Relaxed structures from a DFT study of interstitial Mo at the Frank partial of interstitial type in Si (Fd-3m)

They can include metastable forms and reference structures, such as a clean host or a free molecule. Learned potentials proposed many of the starting structures, and made any amorphous part.

The defect in the dipole's cell (MoSi624, charge +1, net moment 1 μB), relaxed in r2SCAN:
625
Lattice="20.0514 -20.3168 -0.0005 20.2121 20.3168 -0.0013 0 0 15.3992" pbc="T T T"
Si 25.357 -12.404 0.016
Si 25.37 -10.063 0.049
Si 18.648 -9.759 0.018
Si 14.13 -9.142 0.006
Si 20.896 -9.018 0.034
Si 14.14 -6.755 0.042
Si 25.569 6.798 0.027
Si 18.801 9.019 0.032
Si 21.048 9.771 0.011
Si 14.335 12.398 0.015
Si 27.656 -9.541 0.09
Si 27.649 -7.163 0.098
Si 20.916 -6.669 0.069
Si 29.918 -6.607 0.102
Si 23.194 -5.995 0.083
Si 16.375 -5.891 0.063
Si 29.947 -4.224 0.111
Si 23.23 -3.624 0.116
Si 16.386 -3.514 0.11
Si 25.518 -2.944 0.124
Si 11.8 -2.807 0.117
Si 18.665 -2.737 0.115
Si 27.73 0.049 0.132
Si 21.045 2.749 0.11
Si 27.977 3 0.078
Si 23.325 3.533 0.093
Si 16.456 3.603 0.128
Si 23.338 5.915 0.053
Si 16.499 5.978 0.089
Si 9.78 6.554 0.123
Si 18.778 6.668 0.068
Si 12.045 7.131 0.108
Si 12.042 9.511 0.089
Si 14.323 10.053 0.051
Si 25.452 -0.529 0.201
Si 18.714 -0.366 0.176
Si 20.99 0.377 0.168
Si 14.17 2.891 0.158
Si 9.76 4.159 0.171
Si 14.177 0.472 0.271
Si 11.915 -0.294 0.422
Si 8.293 -1.335 1.473
Mo 29.249 1.225 1.525
Si 6.005 -1.134 1.6
Si 33.831 1.119 1.638
Si 35.825 -1.955 1.745
Si 33.702 -1.139 1.655
Si 5.949 1.126 1.658
Si 31.613 1.486 1.727
Si 3.838 1.954 1.745
Si 22.075 18.35 1.738
Si 19.74 -19.147 1.761
Si 17.563 -15.991 1.849
Si 6.383 -4.759 1.842
Si 8.502 -3.629 1.841
Si 37.806 1.984 1.751
Si 22.126 16.009 1.837
Si 19.926 19.158 1.759
Si 24.118 -16.064 1.872
Si 19.759 -15.202 1.862
Si 26.443 -13.259 1.94
Si 13.097 -13.163 1.882
Si 19.756 -12.872 1.901
Si 15.282 -12.211 1.898
Si 21.991 -12.148 1.919
Si 15.281 -9.855 1.93
Si 10.816 -9.551 1.897
Si 17.51 -9.01 1.947
Si 10.857 -7.176 1.891
Si 33.324 -4.728 1.893
Si 35.622 -4.256 1.87
Si 31.201 3.778 1.903
Si 6.363 4.734 1.897
Si 33.348 4.832 1.859
Si 28.853 7.255 1.899
Si 22.198 9.033 1.939
Si 28.889 9.628 1.898
Si 24.425 9.894 1.919
Si 17.705 12.153 1.915
Si 24.431 12.251 1.885
Si 19.938 12.883 1.895
Si 26.612 13.233 1.867
Si 13.25 13.259 1.938
Si 19.933 15.214 1.855
Si 28.742 -10.453 2.02
Si 22.011 -9.813 1.956
Si 24.288 -9.193 1.976
Si 31.005 -7.517 2.022
Si 24.308 -6.831 2.007
Si 17.523 -6.65 1.984
Si 26.591 -6.223 2.027
Si 12.981 -6.021 1.971
Si 19.785 -5.881 1.998
Si 12.969 -3.587 2.033
Si 19.817 -3.517 2.035
Si 22.107 -2.792 2.046
Si 15.231 -2.733 2.042
Si 24.492 2.751 2.015
Si 19.892 3.529 2.032
Si 26.742 3.66 1.994
Si 19.922 5.893 1.995
Si 26.731 6.097 1.966
Si 13.112 6.2 2.037
Si 22.184 6.67 1.975
Si 15.391 6.824 2.011
Si 8.696 7.486 2.034
Si 15.412 9.188 1.977
Si 17.686 9.817 1.954
Si 10.959 10.425 2.017
Si 26.621 -3.815 2.057
Si 28.936 -3.289 2.103
Si 22.139 -0.412 2.094
Si 17.576 0.422 2.109
Si 24.411 0.351 2.126
Si 17.602 2.798 2.054
Si 10.794 3.152 2.13
Si 13.074 3.794 2.074
Si 15.308 -0.34 2.167
Si 10.874 0.717 2.423
Si 28.996 -0.938 2.596
Si 8.821 -0.067 3.336
Si 5.025 -1.923 3.548
Si 30.918 0.131 3.533
Si 32.57 -1.569 3.614
Si 7.146 1.595 3.579
Si 34.691 1.96 3.615
Si 20.752 -18.343 3.692
Si 2.868 -1.158 3.654
Si 36.821 -1.144 3.675
Si 2.837 1.154 3.67
Si 36.833 1.171 3.682
Si 18.911 18.353 3.687
Si 20.832 -16.002 3.783
Si 23.049 -15.266 3.8
Si 16.481 -15.216 3.782
Si 23.08 -12.953 3.841
Si 16.441 -12.894 3.82
Si 18.653 -12.094 3.832
Si 11.963 -10.204 3.825
Si 9.707 -6.527 3.806
Si 5.178 -4.211 3.758
Si 9.725 -4.139 3.79
Si 32.253 -3.864 3.82
Si 7.445 3.878 3.819
Si 29.979 4.253 3.836
Si 34.524 4.25 3.778
Si 29.992 6.63 3.832
Si 32.139 7.753 3.813
Si 27.739 10.272 3.823
Si 21.051 12.112 3.823
Si 27.782 12.633 3.799
Si 23.262 12.923 3.806
Si 16.614 12.955 3.839
Si 23.223 15.244 3.767
Si 16.642 15.269 3.799
Si 18.857 16.01 3.777
Si 25.36 -12.4 3.866
Si 25.375 -10.057 3.9
Si 18.655 -9.753 3.868
Si 27.66 -9.533 3.94
Si 14.125 -9.149 3.859
Si 20.903 -9.01 3.884
Si 14.138 -6.759 3.893
Si 20.926 -6.659 3.919
Si 23.207 -5.976 3.934
Si 16.374 -5.893 3.913
Si 27.945 2.857 3.902
Si 23.333 3.531 3.94
Si 23.338 5.914 3.901
Si 16.5 5.978 3.939
Si 18.779 6.668 3.917
Si 25.566 6.807 3.888
Si 18.801 9.02 3.881
Si 25.581 9.198 3.851
Si 12.043 9.512 3.94
Si 21.049 9.771 3.861
Si 14.324 10.053 3.9
Si 14.336 12.398 3.864
Si 27.659 -7.151 3.953
Si 29.931 -6.601 3.972
Si 29.954 -4.217 4.026
Si 23.249 -3.6 3.967
Si 16.386 -3.514 3.96
Si 25.539 -2.896 3.989
Si 11.8 -2.807 3.968
Si 18.666 -2.737 3.964
Si 18.72 -0.365 4.024
Si 20.999 0.377 4.014
Si 21.05 2.75 3.956
Si 14.17 2.891 4.007
Si 16.457 3.603 3.977
Si 9.759 4.158 4.021
Si 9.78 6.553 3.974
Si 12.045 7.132 3.959
Si 25.546 -0.474 4.066
Si 14.177 0.472 4.119
Si 27.822 0.285 4.227
Si 11.914 -0.294 4.271
Si 8.289 -1.335 5.324
Si 6 -1.134 5.452
Si 5.943 1.126 5.51
Si 33.705 1.159 5.512
Si 31.425 1.395 5.467
Si 19.752 -19.149 5.62
Si 35.847 -1.947 5.614
Si 33.742 -1.102 5.562
Si 3.831 1.953 5.599
Si 37.823 1.984 5.619
Si 22.073 18.349 5.588
Si 19.924 19.157 5.611
Si 24.117 -16.065 5.723
Si 17.567 -15.991 5.702
Si 19.761 -15.201 5.713
Si 13.093 -13.185 5.733
Si 15.276 -12.218 5.748
Si 10.811 -9.556 5.749
Si 10.856 -7.18 5.741
Si 6.381 -4.757 5.694
Si 33.332 -4.732 5.748
Si 35.626 -4.248 5.723
Si 8.5 -3.628 5.692
Si 31.2 3.697 5.725
Si 6.362 4.734 5.747
Si 33.323 4.807 5.712
Si 24.429 12.254 5.737
Si 19.938 12.883 5.745
Si 26.61 13.235 5.72
Si 19.933 15.214 5.706
Si 22.126 16.008 5.687
Si 26.443 -13.258 5.79
Si 19.76 -12.87 5.753
Si 21.994 -12.145 5.769
Si 15.279 -9.862 5.78
Si 22.014 -9.81 5.806
Si 24.29 -9.187 5.826
Si 17.508 -9.012 5.796
Si 17.523 -6.651 5.833
Si 12.98 -6.023 5.821
Si 19.786 -5.881 5.847
Si 26.749 3.598 5.849
Si 19.922 5.893 5.844
Si 26.732 6.051 5.804
Si 22.184 6.669 5.824
Si 28.835 7.25 5.759
Si 22.197 9.032 5.789
Si 15.413 9.187 5.826
Si 28.884 9.623 5.751
Si 17.687 9.816 5.804
Si 24.422 9.898 5.773
Si 17.705 12.152 5.766
Si 13.254 13.256 5.79
Si 28.743 -10.451 5.869
Si 31.01 -7.52 5.882
Si 24.312 -6.823 5.856
Si 26.593 -6.208 5.877
Si 26.631 -3.797 5.907
Si 12.968 -3.588 5.882
Si 19.818 -3.517 5.884
Si 22.108 -2.79 5.894
Si 15.23 -2.734 5.891
Si 22.144 -0.414 5.94
Si 24.486 2.745 5.869
Si 17.603 2.798 5.902
Si 19.893 3.529 5.879
Si 13.075 3.793 5.922
Si 13.113 6.198 5.885
Si 15.392 6.823 5.861
Si 8.696 7.487 5.883
Si 10.961 10.422 5.871
Si 28.91 -3.156 5.955
Si 15.308 -0.34 6.015
Si 24.419 0.348 5.977
Si 17.575 0.422 5.955
Si 10.795 3.152 5.979
Si 28.849 -0.704 6.256
Si 10.876 0.716 6.271
Si 8.823 -0.067 7.184
Si 30.859 0.082 7.276
Si 5.018 -1.921 7.4
Si 7.149 1.595 7.426
Si 32.53 -1.584 7.472
Si 2.859 -1.159 7.509
Si 36.834 -1.142 7.544
Si 2.834 1.153 7.528
Si 36.813 1.171 7.532
Si 34.665 1.951 7.456
Si 18.919 18.353 7.547
Si 20.748 -18.345 7.555
Si 20.831 -16.002 7.634
Si 16.474 -15.22 7.632
Si 5.176 -4.209 7.609
Si 9.726 -4.141 7.639
Si 34.518 4.243 7.628
Si 27.782 12.631 7.65
Si 23.221 15.246 7.619
Si 18.858 16.011 7.628
Si 23.048 -15.266 7.651
Si 23.08 -12.953 7.691
Si 16.438 -12.899 7.669
Si 25.36 -12.399 7.715
Si 18.65 -12.095 7.681
Si 11.958 -10.217 7.673
Si 25.375 -10.056 7.748
Si 18.653 -9.755 7.718
Si 14.12 -9.155 7.707
Si 20.902 -9.011 7.733
Si 14.136 -6.765 7.742
Si 9.706 -6.529 7.655
Si 32.25 -3.876 7.67
Si 7.446 3.878 7.668
Si 29.966 4.193 7.662
Si 29.99 6.582 7.666
Si 25.57 6.785 7.73
Si 32.127 7.737 7.657
Si 18.8 9.019 7.732
Si 25.584 9.183 7.695
Si 21.048 9.77 7.711
Si 14.325 10.051 7.75
Si 27.736 10.269 7.674
Si 21.049 12.112 7.674
Si 14.339 12.396 7.715
Si 23.259 12.925 7.658
Si 16.616 12.956 7.689
Si 16.643 15.27 7.651
Si 27.66 -9.532 7.788
Si 27.656 -7.15 7.798
Si 20.925 -6.66 7.768
Si 29.92 -6.573 7.808
Si 23.204 -5.975 7.783
Si 16.371 -5.896 7.762
Si 29.94 -4.173 7.844
Si 23.246 -3.599 7.817
Si 16.384 -3.517 7.808
Si 25.532 -2.891 7.837
Si 11.8 -2.808 7.817
Si 18.663 -2.738 7.812
Si 21.047 2.748 7.806
Si 27.908 2.83 7.797
Si 23.327 3.53 7.792
Si 16.458 3.603 7.826
Si 23.336 5.911 7.752
Si 16.5 5.979 7.789
Si 9.78 6.552 7.822
Si 18.779 6.668 7.767
Si 12.047 7.127 7.807
Si 12.045 9.504 7.788
Si 25.526 -0.468 7.939
Si 18.715 -0.367 7.869
Si 20.992 0.376 7.857
Si 14.171 2.891 7.856
Si 9.759 4.157 7.87
Si 14.177 0.471 7.968
Si 11.915 -0.295 8.12
Si 27.783 0.309 8.087
Si 8.293 -1.335 9.171
Si 6.004 -1.134 9.299
Si 33.66 1.153 9.346
Si 31.372 1.363 9.252
Si 33.716 -1.109 9.409
Si 5.952 1.127 9.359
Si 3.842 1.954 9.447
Si 22.066 18.351 9.447
Si 19.727 -19.148 9.477
Si 6.381 -4.757 9.543
Si 8.501 -3.628 9.54
Si 35.825 -1.944 9.467
Si 37.789 1.979 9.477
Si 22.124 16.01 9.539
Si 19.914 19.158 9.477
Si 24.118 -16.064 9.572
Si 17.561 -15.995 9.552
Si 19.756 -15.205 9.563
Si 26.443 -13.259 9.638
Si 13.085 -13.194 9.578
Si 19.756 -12.873 9.601
Si 15.269 -12.223 9.595
Si 21.99 -12.149 9.618
Si 15.276 -9.867 9.628
Si 10.81 -9.561 9.595
Si 17.504 -9.016 9.645
Si 10.856 -7.183 9.589
Si 33.33 -4.737 9.597
Si 35.623 -4.248 9.572
Si 31.193 3.669 9.558
Si 6.363 4.734 9.596
Si 33.311 4.798 9.556
Si 28.84 7.23 9.597
Si 22.198 9.031 9.639
Si 28.887 9.608 9.594
Si 24.424 9.891 9.617
Si 17.704 12.154 9.619
Si 24.43 12.25 9.583
Si 19.937 12.884 9.597
Si 26.609 13.236 9.568
Si 13.252 13.253 9.639
Si 19.932 15.216 9.559
Si 28.742 -10.455 9.715
Si 22.011 -9.814 9.655
Si 24.286 -9.192 9.674
Si 31.007 -7.525 9.708
Si 24.306 -6.829 9.704
Si 17.519 -6.655 9.682
Si 26.587 -6.217 9.724
Si 12.979 -6.024 9.669
Si 19.781 -5.885 9.695
Si 26.623 -3.809 9.748
Si 12.968 -3.589 9.731
Si 19.811 -3.522 9.733
Si 22.097 -2.794 9.742
Si 15.23 -2.735 9.741
Si 24.473 2.745 9.727
Si 19.894 3.528 9.73
Si 26.731 3.611 9.71
Si 19.922 5.892 9.694
Si 26.725 6.053 9.662
Si 13.114 6.197 9.736
Si 22.184 6.668 9.675
Si 15.392 6.824 9.711
Si 8.696 7.485 9.731
Si 15.412 9.188 9.678
Si 17.687 9.818 9.655
Si 10.96 10.419 9.71
Si 28.902 -3.171 9.794
Si 22.115 -0.417 9.791
Si 24.374 0.347 9.825
Si 17.574 0.422 9.803
Si 17.603 2.797 9.753
Si 10.795 3.152 9.829
Si 13.075 3.793 9.773
Si 15.307 -0.341 9.864
Si 28.828 -0.721 10.062
Si 10.877 0.716 10.121
Si 8.824 -0.068 11.034
Si 30.82 0.095 11.112
Si 5.028 -1.923 11.247
Si 32.492 -1.578 11.321
Si 7.152 1.595 11.278
Si 34.593 1.938 11.314
Si 20.757 -18.344 11.393
Si 2.872 -1.158 11.355
Si 36.793 -1.143 11.408
Si 2.842 1.154 11.371
Si 36.758 1.17 11.388
Si 18.889 18.357 11.407
Si 20.831 -16.003 11.483
Si 23.048 -15.268 11.5
Si 16.466 -15.226 11.479
Si 23.077 -12.956 11.54
Si 16.432 -12.903 11.515
Si 18.645 -12.1 11.529
Si 11.958 -10.217 11.521
Si 9.707 -6.528 11.502
Si 5.178 -4.21 11.459
Si 9.726 -4.14 11.487
Si 32.244 -3.877 11.516
Si 7.447 3.879 11.518
Si 29.97 4.183 11.5
Si 34.508 4.236 11.472
Si 29.994 6.576 11.509
Si 32.127 7.737 11.502
Si 25.582 9.191 11.546
Si 27.739 10.268 11.516
Si 21.051 12.111 11.523
Si 27.783 12.63 11.495
Si 23.262 12.922 11.505
Si 16.612 12.959 11.541
Si 23.223 15.243 11.467
Si 16.638 15.274 11.502
Si 18.852 16.012 11.479
Si 25.357 -12.405 11.564
Si 25.369 -10.064 11.596
Si 18.648 -9.76 11.566
Si 27.654 -9.543 11.636
Si 14.12 -9.156 11.555
Si 20.896 -9.017 11.582
Si 27.649 -7.166 11.643
Si 14.135 -6.765 11.591
Si 20.917 -6.667 11.617
Si 29.92 -6.616 11.639
Si 23.195 -5.987 11.631
Si 16.371 -5.896 11.611
Si 27.907 2.818 11.638
Si 23.325 3.53 11.649
Si 23.335 5.913 11.605
Si 16.5 5.978 11.639
Si 18.779 6.667 11.617
Si 25.566 6.798 11.58
Si 18.801 9.018 11.581
Si 12.043 9.51 11.636
Si 21.049 9.77 11.561
Si 14.323 10.054 11.601
Si 14.334 12.399 11.568
Si 29.942 -4.24 11.651
Si 23.232 -3.611 11.663
Si 16.383 -3.517 11.659
Si 25.516 -2.914 11.677
Si 11.801 -2.807 11.666
Si 18.661 -2.74 11.663
Si 18.707 -0.368 11.722
Si 20.979 0.376 11.71
Si 21.044 2.749 11.661
Si 14.171 2.891 11.707
Si 16.458 3.602 11.676
Si 9.76 4.158 11.72
Si 9.78 6.553 11.672
Si 12.046 7.131 11.657
Si 25.485 -0.492 11.765
Si 14.179 0.471 11.819
Si 27.726 0.275 11.865
Si 11.916 -0.294 11.97
Si 8.294 -1.335 13.022
Si 6.006 -1.134 13.15
Si 5.951 1.127 13.208
Si 33.571 1.154 13.213
Si 31.264 1.345 13.167
Si 19.743 -19.149 13.311
Si 35.761 -1.931 13.333
Si 33.63 -1.105 13.288
Si 3.84 1.954 13.296
Si 37.81 1.981 13.296
Si 22.078 18.348 13.288
Si 19.93 19.157 13.311
Si 24.118 -16.064 13.422
Si 17.561 -15.994 13.397
Si 19.755 -15.206 13.411
Si 13.087 -13.188 13.424
Si 19.752 -12.876 13.45
Si 15.271 -12.221 13.443
Si 10.812 -9.555 13.442
Si 10.856 -7.179 13.437
Si 6.383 -4.759 13.392
Si 33.323 -4.726 13.449
Si 35.614 -4.241 13.422
Si 8.502 -3.629 13.39
Si 31.19 3.672 13.408
Si 6.363 4.734 13.446
Si 33.308 4.802 13.4
Si 28.847 7.239 13.439
Si 28.888 9.615 13.439
Si 24.431 12.252 13.434
Si 19.938 12.883 13.445
Si 26.612 13.233 13.416
Si 19.932 15.214 13.406
Si 22.126 16.007 13.386
Si 26.443 -13.259 13.489
Si 21.986 -12.155 13.468
Si 15.277 -9.864 13.477
Si 22.003 -9.822 13.505
Si 24.277 -9.207 13.524
Si 17.505 -9.016 13.494
Si 17.519 -6.655 13.532
Si 12.98 -6.022 13.519
Si 19.781 -5.886 13.546
Si 26.745 3.622 13.543
Si 19.922 5.893 13.545
Si 26.729 6.062 13.504
Si 22.183 6.67 13.525
Si 22.198 9.033 13.489
Si 15.412 9.187 13.527
Si 17.687 9.816 13.503
Si 24.424 9.895 13.468
Si 17.705 12.152 13.465
Si 13.246 13.26 13.492
Si 28.741 -10.454 13.567
Si 31.003 -7.523 13.563
Si 24.289 -6.85 13.552
Si 26.567 -6.253 13.571
Si 26.592 -3.859 13.585
Si 12.968 -3.588 13.581
Si 19.811 -3.523 13.583
Si 28.881 -3.305 13.582
Si 22.098 -2.798 13.593
Si 15.23 -2.734 13.592
Si 22.108 -0.42 13.64
Si 24.483 2.742 13.581
Si 17.601 2.798 13.604
Si 19.89 3.529 13.582
Si 13.075 3.794 13.622
Si 13.113 6.2 13.586
Si 15.392 6.824 13.561
Si 8.696 7.485 13.582
Si 10.959 10.42 13.563
Si 28.782 -0.921 13.71
Si 15.307 -0.34 13.717
Si 24.367 0.34 13.658
Si 17.574 0.422 13.659
Si 10.795 3.153 13.679
Si 10.877 0.717 13.971
Si 8.825 -0.067 14.884
Si 30.534 0.068 15.013
Si 5.027 -1.923 15.097
Si 7.151 1.595 15.127
Si 34.657 1.963 15.092
Si 20.753 -18.344 15.24
Si 32.362 -1.521 15.195
Si 2.87 -1.159 15.203
Si 36.826 -1.142 15.226
Si 2.838 1.153 15.22
Si 36.807 1.173 15.209
Si 18.914 18.353 15.237
Si 20.831 -16.002 15.331
Si 23.048 -15.267 15.35
Si 16.473 -15.22 15.328
Si 5.178 -4.211 15.307
Si 9.726 -4.141 15.338
Si 30.018 4.296 15.348
Si 34.513 4.25 15.314
Si 27.784 12.629 15.346
Si 23.223 15.244 15.317
Si 16.639 15.27 15.344
Si 18.854 16.01 15.326
Si 23.077 -12.955 15.39
Si 16.434 -12.898 15.365
Si 18.647 -12.098 15.379
Si 11.969 -10.189 15.37
Si 9.708 -6.529 15.353
Si 32.243 -3.848 15.368
Si 7.446 3.879 15.368
Si 30.026 6.656 15.361
Si 32.154 7.776 15.352
Si 25.584 9.191 15.395
Si 27.742 10.265 15.367
Si 21.051 12.112 15.373
Si 23.262 12.923 15.356
Si 16.613 12.956 15.386
